Relaxed crystal structures

Pb5Zr4TiO15 (Cm), relaxed in HSE06:
{"group": "Cm", "cell": {"a": 5.957, "b": 5.854, "c": 20.521, "beta": 90.83}, "sites": [["Pb", "2a", 0, 0, 0], ["Pb", "2a", 0.0006, 0, 0.204], ["Pb", "2a", -0.0018, 0, 0.7963], ["Pb", "2a", -0.0016, 0, 0.4078], ["Pb", "2a", 0.9946, 0, 0.5937], ["Zr", "2a", 0.4401, 0, 0.7045], ["Zr", "2a", 0.4436, 0, 0.3154], ["Zr", "2a", 0.4418, 0, 0.9082], ["Zr", "2a", 0.443, 0, 0.112], ["Ti", "2a", 0.4668, 0, 0.5102], ["O", "2a", 0.3936, 0, 0.6053], ["O", "2a", 0.3981, 0, 0.0131], ["O", "2a", 0.3981, 0, 0.4213], ["O", "2a", 0.3971, 0, 0.8093], ["O", "2a", 0.3998, 0, 0.2168], ["O", "4b", 0.152, 0.2537, 0.5151], ["O", "4b", 0.1588, 0.2371, 0.7125], ["O", "4b", 0.1613, 0.2367, 0.1198], ["O", "4b", 0.1634, 0.2378, 0.3233], ["O", "4b", 0.1599, 0.2366, 0.916]]}
